Relaxed structures from a DFT study of interstitial H at the 90° Shockley partial in Ge (Fd-3m)

They can include metastable forms and reference structures, such as a clean host or a free molecule. Learned potentials proposed many of the starting structures, and made any amorphous part.

The defect in the dipole's cell (Ge576H, charge -3), relaxed in r2SCAN:
577
Lattice="19.6782 -19.7375 0.0104 21.9969 19.7375 -0.0297 0 0 16.0607" pbc="T T T"
Ge 20.516 -16.855 0.02
Ge 22.795 -16.016 0.015
Ge 15.738 -13.572 0.019
Ge 22.702 -13.558 0.013
Ge 18.054 -12.74 0.02
Ge 24.979 -12.689 0.009
Ge 11.006 -10.313 0.014
Ge 18.022 -10.274 0.015
Ge 24.952 -10.247 0.007
Ge 20.343 -9.452 0.014
Ge 20.371 -6.991 0.014
Ge 27.273 -6.987 -0.002
Ge 15.725 -6.162 0.006
Ge 22.692 -6.164 0.012
Ge 29.582 -6.19 0.017
Ge 8.615 -6.148 0.001
Ge 15.827 -3.692 0.005
Ge 22.794 -3.705 0.015
Ge 29.625 -3.748 0.042
Ge 3.833 -2.879 0.011
Ge 18.198 -2.882 0.007
Ge 25.119 -2.877 0.01
Ge 18.515 -0.43 0.007
Ge 25.374 -0.42 0.003
Ge 1.165 0.418 0.044
Ge 20.845 0.419 -0.005
Ge 35.531 2.81 0.01
Ge 21.149 2.871 -0.003
Ge 14.359 3.017 0.009
Ge 30.619 3.537 0.007
Ge 23.494 3.703 0
Ge 37.83 3.701 0.001
Ge 16.662 3.762 -0.004
Ge 30.646 6.051 -0.002
Ge 16.724 6.198 -0.005
Ge 23.611 6.164 -0.007
Ge 32.992 6.916 -0.011
Ge 19.028 7.008 -0.01
Ge 25.953 6.973 -0.003
Ge 25.985 9.442 -0.011
Ge 19.049 9.456 -0.01
Ge 14.464 10.261 0.005
Ge 21.353 10.282 -0.016
Ge 28.319 10.256 -0.002
Ge 14.44 12.693 0.03
Ge 21.319 12.739 -0.019
Ge 28.293 12.735 -0.018
Ge 23.624 13.563 -0.021
Ge 23.527 16.024 -0.021
Ge 18.903 16.836 -0.018
Ge 31.935 -2.991 0.112
Ge 3.52 -0.413 0.085
Ge 7.954 0.452 0.063
Ge 13.922 0.64 0.268
Ge 32.467 -0.64 0.599
Ge 11.603 0.649 1.296
Ge 34.769 -0.622 1.723
Ge 11.044 3.002 1.833
Ge 12.195 -6.087 1.945
Ge 12.235 -3.583 1.866
Ge 8.72 7.072 1.933
Ge 17.054 -16.859 2.027
Ge 19.346 -16.017 2.028
Ge 19.238 -13.56 2.024
Ge 26.129 -13.524 2
Ge 14.503 -12.803 2.025
Ge 21.54 -12.733 2.02
Ge 14.501 -10.307 2.013
Ge 21.504 -10.276 2.017
Ge 28.381 -10.244 1.98
Ge 16.837 -9.468 2.025
Ge 30.695 -9.492 1.997
Ge 9.839 -9.444 2.022
Ge 23.806 -9.439 2.017
Ge 30.689 -7.074 2.005
Ge 16.87 -6.988 2.025
Ge 23.83 -6.988 2.017
Ge 9.845 -6.936 2.005
Ge 19.214 -6.173 2.024
Ge 26.139 -6.168 2.007
Ge 5.036 -3.69 2.023
Ge 19.317 -3.706 2.027
Ge 26.226 -3.716 2.014
Ge 35.223 -3.009 1.997
Ge 21.661 -2.876 2.022
Ge 28.535 -2.911 2.046
Ge 7.356 -2.83 2.036
Ge 14.672 -2.816 1.993
Ge 21.911 -0.417 2.023
Ge 28.757 -0.449 1.989
Ge 17.487 0.421 2.038
Ge 24.253 0.421 2.002
Ge 39.401 0.418 2.003
Ge 4.273 2.886 2.015
Ge 17.721 2.877 2.007
Ge 24.638 2.866 2.004
Ge 34.171 3.518 2.003
Ge 20.039 3.707 2.008
Ge 27.033 3.661 2.011
Ge 6.516 3.771 1.979
Ge 13.273 3.9 1.989
Ge 34.159 6.04 1.994
Ge 27.122 6.135 2.003
Ge 20.149 6.165 1.999
Ge 13.302 6.306 2.001
Ge 29.491 6.909 2.024
Ge 15.612 7.035 2.002
Ge 22.467 6.997 2
Ge 29.51 9.415 2
Ge 15.615 9.463 2.008
Ge 22.502 9.458 1.995
Ge 17.907 10.284 1.998
Ge 24.823 10.28 1.995
Ge 17.87 12.728 1.995
Ge 24.799 12.747 1.99
Ge 20.158 13.557 1.991
Ge 27.12 13.578 1.991
Ge 20.058 16.007 1.987
Ge 22.338 16.847 1.987
Ge 22.044 19.31 2.007
Ge 32.979 -6.284 2.08
Ge 32.962 -3.864 2.123
Ge 15.177 -0.387 2.078
Ge 4.687 0.436 2.09
Ge 31.704 2.74 2.09
Ge 7.097 -0.356 2.191
Ge 31.074 0.333 2.345
Ge 11.75 -0.361 3.598
Ge 35.787 0.345 3.824
Ge 11.129 -2.767 3.905
Ge 38.195 -0.438 3.939
Ge 9.892 3.857 3.857
Ge 9.876 6.28 3.917
Ge 20.518 -16.854 4.036
Ge 22.796 -16.012 4.033
Ge 15.729 -13.591 4.026
Ge 22.694 -13.561 4.027
Ge 18.048 -12.755 4.03
Ge 24.98 -12.727 4.019
Ge 11.007 -10.314 4.023
Ge 18.021 -10.288 4.027
Ge 24.94 -10.283 4.019
Ge 20.341 -9.463 4.025
Ge 27.232 -9.463 3.997
Ge 13.334 -9.438 4.014
Ge 20.372 -7.001 4.025
Ge 27.234 -7.036 4.011
Ge 13.35 -6.934 3.984
Ge 29.544 -6.304 4.008
Ge 22.69 -6.167 4.024
Ge 8.681 -6.064 4.023
Ge 15.708 -6.135 4.032
Ge 29.568 -3.899 4.023
Ge 36.332 -3.766 4.033
Ge 15.783 -3.653 4.037
Ge 22.792 -3.71 4.022
Ge 8.673 -3.543 4.011
Ge 3.804 -2.886 4.024
Ge 18.174 -2.868 4.039
Ge 25.112 -2.883 4.018
Ge 3.485 -0.422 4.036
Ge 25.335 -0.426 4.008
Ge 1.157 0.422 4.024
Ge 27.655 0.373 3.987
Ge 28.159 2.806 4.038
Ge 35.494 2.815 3.981
Ge 14.299 2.911 3.973
Ge 21.155 2.871 4.016
Ge 7.629 3.015 4.012
Ge 16.611 3.71 4.009
Ge 23.501 3.705 4.012
Ge 37.814 3.678 3.995
Ge 16.706 6.16 4.004
Ge 23.618 6.17 4.005
Ge 32.998 6.915 4.012
Ge 19.012 6.989 4.005
Ge 25.961 6.986 4.005
Ge 12.164 7.073 4.008
Ge 19.04 9.441 4.002
Ge 12.157 9.49 4.014
Ge 26.001 9.461 3.998
Ge 14.472 10.241 4.026
Ge 21.343 10.274 4.004
Ge 28.341 10.289 4.001
Ge 21.31 12.731 4
Ge 28.34 12.783 3.99
Ge 16.722 13.528 4.012
Ge 23.613 13.555 3.997
Ge 23.507 16.013 3.995
Ge 18.903 16.847 3.992
Ge 31.803 -3.012 4.142
Ge 18.474 -0.414 4.096
Ge 20.831 0.419 4.059
Ge 14.037 0.451 4.057
Ge 30.603 3.566 4.129
Ge 30.644 6.069 4.063
Ge 14.455 12.66 4.052
Ge 8.065 0.627 4.293
Ge 31.232 -0.656 4.645
Ge 10.371 0.64 5.333
Ge 28.936 -0.643 5.785
Ge 10.928 2.982 5.862
Ge 17.017 -16.87 6.041
Ge 19.321 -16.035 6.041
Ge 19.224 -13.573 6.041
Ge 26.126 -13.51 6.039
Ge 14.554 -12.752 6.037
Ge 21.529 -12.745 6.038
Ge 14.527 -10.274 6.019
Ge 21.492 -10.288 6.036
Ge 28.386 -10.256 5.999
Ge 9.839 -9.451 6.034
Ge 16.858 -9.452 6.033
Ge 23.795 -9.457 6.027
Ge 30.687 -9.46 6.03
Ge 16.887 -6.982 6.028
Ge 23.814 -7.008 6.031
Ge 30.682 -7.041 6.038
Ge 9.845 -6.945 6.026
Ge 19.229 -6.17 6.033
Ge 26.12 -6.201 6.021
Ge 12.191 -6.095 6.008
Ge 26.179 -3.763 6.026
Ge 5.022 -3.712 6.016
Ge 19.337 -3.709 6.031
Ge 12.218 -3.593 5.976
Ge 28.484 -3.022 6.008
Ge 21.681 -2.875 6.034
Ge 35.169 -2.915 6.018
Ge 7.322 -2.827 6.009
Ge 21.97 -0.422 6.042
Ge 34.935 -0.445 5.954
Ge 24.3 0.423 6.032
Ge 39.333 0.402 5.971
Ge 4.277 2.897 6.028
Ge 17.702 2.871 6.024
Ge 24.632 2.874 6.022
Ge 13.236 3.746 5.991
Ge 20.032 3.7 6.021
Ge 27.005 3.683 6.024
Ge 34.319 3.653 6.029
Ge 6.524 3.793 6.039
Ge 34.232 6.13 6.015
Ge 13.271 6.191 6
Ge 20.143 6.162 6.014
Ge 27.112 6.153 6.017
Ge 8.734 7.05 5.953
Ge 15.582 6.979 6.012
Ge 22.466 6.988 6.014
Ge 29.466 6.962 6.036
Ge 15.605 9.412 6.021
Ge 22.5 9.45 6.009
Ge 29.498 9.448 6.015
Ge 17.898 10.255 6.011
Ge 24.822 10.269 6.008
Ge 17.87 12.7 6.008
Ge 24.794 12.734 6.001
Ge 20.151 13.56 6.005
Ge 27.112 13.559 5.999
Ge 20.057 16.018 6.006
Ge 22.34 16.852 6.004
Ge 22.032 19.318 5.992
Ge 32.984 -6.273 6.06
Ge 32.954 -3.853 6.103
Ge 14.626 -2.819 6.07
Ge 6.816 -0.388 6.118
Ge 4.517 0.43 6.064
Ge 17.307 0.428 6.104
Ge 31.992 2.791 6.105
Ge 14.885 -0.349 6.2
Ge 32.642 0.38 6.31
Ge 10.23 -0.39 7.607
Ge 10.851 -2.803 7.91
Ge 27.931 0.344 7.885
Ge 9.892 3.843 7.904
Ge 20.511 -16.858 8.048
Ge 22.79 -16.019 8.044
Ge 22.698 -13.562 8.043
Ge 24.975 -12.694 8.039
Ge 11.011 -10.306 8.044
Ge 18.021 -10.276 8.047
Ge 24.947 -10.252 8.037
Ge 13.345 -9.46 8.029
Ge 20.343 -9.453 8.045
Ge 27.247 -9.434 8.009
Ge 13.375 -6.971 8.002
Ge 20.375 -6.99 8.045
Ge 27.265 -6.996 8.027
Ge 15.728 -6.16 8.038
Ge 22.698 -6.162 8.043
Ge 29.571 -6.203 8.044
Ge 8.616 -6.148 8.033
Ge 29.61 -3.765 8.044
Ge 36.318 -3.772 8.012
Ge 8.529 -3.669 8.019
Ge 15.83 -3.69 8.037
Ge 22.804 -3.7 8.044
Ge 3.832 -2.88 8.04
Ge 18.202 -2.88 8.041
Ge 25.133 -2.872 8.034
Ge 18.521 -0.428 8.043
Ge 25.506 -0.426 7.973
Ge 38.302 -0.433 8.016
Ge 35.964 0.337 8.025
Ge 20.855 0.418 8.034
Ge 28.211 2.812 7.987
Ge 35.521 2.793 8.039
Ge 7.676 2.918 8.021
Ge 21.153 2.87 8.03
Ge 14.357 3.019 8.041
Ge 30.622 3.595 8.037
Ge 23.5 3.701 8.032
Ge 37.821 3.689 8.035
Ge 16.66 3.764 8.029
Ge 30.651 6.089 8.023
Ge 16.723 6.199 8.028
Ge 23.613 6.163 8.024
Ge 9.867 6.265 7.961
Ge 33.004 6.926 8.023
Ge 12.165 7.043 8.003
Ge 19.026 7.01 8.022
Ge 25.955 6.973 8.028
Ge 25.985 9.443 8.019
Ge 12.159 9.465 8.014
Ge 19.048 9.458 8.022
Ge 14.471 10.23 8.024
Ge 21.351 10.286 8.016
Ge 28.319 10.258 8.03
Ge 14.453 12.65 8.038
Ge 21.317 12.742 8.012
Ge 28.293 12.736 8.013
Ge 16.721 13.524 8.006
Ge 23.622 13.565 8.01
Ge 23.526 16.024 8.01
Ge 18.896 16.842 8.013
Ge 15.734 -13.581 8.052
Ge 18.051 -12.744 8.052
Ge 31.919 -3.015 8.143
Ge 3.51 -0.416 8.104
Ge 1.149 0.414 8.058
Ge 7.955 0.451 8.093
Ge 13.919 0.641 8.302
Ge 32.407 -0.641 8.53
Ge 11.601 0.649 9.329
Ge 12.235 -3.583 9.897
Ge 34.637 -0.631 9.907
Ge 11.042 3.003 9.865
Ge 26.127 -13.525 10.031
Ge 14.504 -10.308 10.044
Ge 21.506 -10.276 10.048
Ge 28.375 -10.247 10.013
Ge 30.683 -9.487 10.034
Ge 23.808 -9.437 10.048
Ge 30.678 -7.069 10.043
Ge 23.836 -6.986 10.049
Ge 9.845 -6.937 10.036
Ge 26.146 -6.164 10.039
Ge 12.196 -6.087 9.976
Ge 26.235 -3.712 10.041
Ge 35.193 -3.014 10.038
Ge 14.673 -2.816 10.024
Ge 28.794 -0.465 10.018
Ge 21.972 -0.419 10.036
Ge 24.348 0.407 9.996
Ge 39.398 0.412 10.019
Ge 4.271 2.885 10.044
Ge 17.721 2.88 10.039
Ge 24.662 2.86 10.026
Ge 34.178 3.514 10.033
Ge 27.057 3.643 10.024
Ge 20.04 3.708 10.038
Ge 6.514 3.77 10.008
Ge 13.271 3.9 10.022
Ge 34.163 6.036 10.028
Ge 27.133 6.124 10.023
Ge 20.149 6.165 10.029
Ge 13.3 6.306 10.034
Ge 15.611 7.036 10.036
Ge 22.468 6.997 10.03
Ge 8.716 7.07 9.965
Ge 29.51 9.418 10.033
Ge 15.615 9.462 10.043
Ge 22.502 9.458 10.025
Ge 17.905 10.288 10.028
Ge 24.824 10.28 10.025
Ge 17.866 12.732 10.025
Ge 24.798 12.746 10.021
Ge 20.155 13.561 10.021
Ge 27.119 13.578 10.023
Ge 20.055 16.01 10.018
Ge 22.335 16.847 10.015
Ge 22.039 19.31 10.023
Ge 17.052 -16.865 10.058
Ge 19.343 -16.018 10.058
Ge 19.238 -13.561 10.055
Ge 14.505 -12.804 10.059
Ge 21.54 -12.732 10.05
Ge 16.84 -9.467 10.057
Ge 9.841 -9.445 10.054
Ge 16.875 -6.986 10.056
Ge 32.989 -6.352 10.072
Ge 19.219 -6.17 10.055
Ge 32.972 -3.96 10.116
Ge 5.035 -3.69 10.054
Ge 19.328 -3.703 10.057
Ge 21.677 -2.873 10.052
Ge 28.548 -2.915 10.058
Ge 7.355 -2.83 10.066
Ge 15.177 -0.387 10.109
Ge 4.68 0.435 10.113
Ge 17.486 0.424 10.069
Ge 31.707 2.759 10.087
Ge 29.497 6.914 10.058
Ge 7.092 -0.356 10.218
Ge 31.072 0.362 10.258
Ge 11.748 -0.362 11.629
Ge 11.127 -2.768 11.935
Ge 35.869 0.336 11.88
Ge 9.89 3.859 11.888
Ge 9.876 6.282 11.948
Ge 24.985 -12.716 12.049
Ge 24.952 -10.269 12.05
Ge 13.335 -9.439 12.045
Ge 27.245 -9.438 12.029
Ge 27.262 -7.002 12.045
Ge 13.351 -6.934 12.015
Ge 29.569 -6.223 12.048
Ge 8.672 -3.543 12.041
Ge 32.491 -0.641 11.966
Ge 25.385 -0.419 12.042
Ge 38.26 -0.424 11.998
Ge 1.159 0.423 12.043
Ge 27.716 0.389 12.028
Ge 35.496 2.798 12.018
Ge 14.299 2.91 12.003
Ge 21.162 2.87 12.04
Ge 7.627 3.016 12.042
Ge 16.609 3.714 12.041
Ge 23.511 3.698 12.032
Ge 37.809 3.675 12.026
Ge 16.704 6.166 12.039
Ge 23.622 6.164 12.03
Ge 33.003 6.911 12.046
Ge 19.012 6.989 12.035
Ge 25.968 6.976 12.028
Ge 12.163 7.078 12.039
Ge 19.039 9.441 12.03
Ge 12.157 9.497 12.046
Ge 26.003 9.454 12.025
Ge 21.342 10.275 12.033
Ge 28.342 10.285 12.035
Ge 21.309 12.731 12.028
Ge 28.339 12.781 12.022
Ge 16.724 13.538 12.043
Ge 23.612 13.556 12.026
Ge 23.506 16.013 12.023
Ge 18.91 16.856 12.024
Ge 20.521 -16.851 12.064
Ge 22.799 -16.008 12.062
Ge 15.733 -13.594 12.059
Ge 22.699 -13.555 12.057
Ge 18.05 -12.752 12.061
Ge 11.009 -10.317 12.056
Ge 18.025 -10.285 12.058
Ge 20.345 -9.459 12.056
Ge 20.379 -6.997 12.056
Ge 22.699 -6.161 12.055
Ge 8.68 -6.065 12.054
Ge 15.71 -6.135 12.061
Ge 29.614 -3.793 12.06
Ge 36.333 -3.755 12.064
Ge 15.787 -3.653 12.066
Ge 22.809 -3.703 12.054
Ge 31.897 -3.001 12.089
Ge 3.803 -2.885 12.053
Ge 18.179 -2.867 12.066
Ge 25.134 -2.875 12.053
Ge 3.485 -0.421 12.061
Ge 18.491 -0.414 12.115
Ge 14.036 0.45 12.086
Ge 20.857 0.416 12.068
Ge 28.182 2.822 12.069
Ge 30.652 6.061 12.093
Ge 14.473 10.248 12.06
Ge 14.456 12.668 12.082
Ge 30.625 3.556 12.153
Ge 8.06 0.627 12.323
Ge 10.368 0.64 13.363
Ge 10.927 2.982 13.892
Ge 14.526 -10.278 14.049
Ge 28.391 -10.247 14.029
Ge 12.191 -6.096 14.038
Ge 5.02 -3.711 14.046
Ge 12.217 -3.594 14.006
Ge 7.322 -2.826 14.04
Ge 28.705 -0.577 14.03
Ge 34.947 -0.413 14.009
Ge 39.405 0.412 14.006
Ge 13.236 3.745 14.02
Ge 20.034 3.698 14.045
Ge 13.272 6.19 14.028
Ge 20.145 6.16 14.041
Ge 27.112 6.151 14.047
Ge 15.579 6.989 14.048
Ge 22.469 6.985 14.04
Ge 8.736 7.056 13.983
Ge 22.501 9.447 14.036
Ge 29.5 9.436 14.048
Ge 17.899 10.254 14.04
Ge 24.824 10.265 14.035
Ge 17.871 12.696 14.034
Ge 24.794 12.732 14.029
Ge 20.153 13.558 14.036
Ge 27.111 13.56 14.029
Ge 20.06 16.015 14.032
Ge 22.343 16.852 14.035
Ge 22.077 19.322 14.034
Ge 17.029 -16.867 14.071
Ge 19.329 -16.029 14.073
Ge 19.231 -13.568 14.071
Ge 26.128 -13.506 14.069
Ge 14.549 -12.757 14.065
Ge 21.534 -12.739 14.068
Ge 21.498 -10.282 14.066
Ge 9.838 -9.455 14.064
Ge 16.857 -9.453 14.063
Ge 23.801 -9.448 14.058
Ge 30.688 -9.443 14.058
Ge 16.887 -6.983 14.058
Ge 23.823 -6.999 14.063
Ge 30.69 -7.018 14.066
Ge 9.844 -6.947 14.056
Ge 19.228 -6.17 14.062
Ge 26.129 -6.186 14.055
Ge 32.99 -6.244 14.094
Ge 32.968 -3.822 14.112
Ge 19.339 -3.709 14.06
Ge 26.203 -3.748 14.066
Ge 28.509 -2.989 14.072
Ge 21.683 -2.875 14.062
Ge 35.188 -2.89 14.052
Ge 14.627 -2.82 14.098
Ge 6.813 -0.387 14.149
Ge 21.967 -0.422 14.064
H 30.221 -0.259 14.075
Ge 4.512 0.431 14.094
Ge 17.313 0.426 14.124
Ge 24.293 0.425 14.051
Ge 31.986 2.725 14.124
Ge 4.278 2.899 14.058
Ge 17.704 2.87 14.051
Ge 24.63 2.875 14.051
Ge 34.301 3.629 14.058
Ge 27.003 3.683 14.053
Ge 6.525 3.796 14.069
Ge 34.228 6.111 14.051
Ge 29.471 6.946 14.07
Ge 15.6 9.428 14.061
Ge 14.889 -0.35 14.226
Ge 32.558 0.275 14.295
Ge 10.228 -0.391 15.637
Ge 10.851 -2.803 15.94
Ge 9.893 3.845 15.933
Ge 27.252 -9.426 16.039
Ge 13.372 -6.975 16.031
Ge 36.327 -3.786 16.031
Ge 8.529 -3.669 16.049
Ge 38.374 -0.433 16.038
Ge 27.717 0.384 16.027
Ge 36.074 0.382 15.995
Ge 28.17 2.821 16.042
Ge 9.87 6.268 15.989
Ge 12.168 7.045 16.029
Ge 12.163 9.468 16.036
Ge 16.727 13.516 16.035
Ge 13.341 -9.464 16.058
Ge 7.677 2.919 16.051
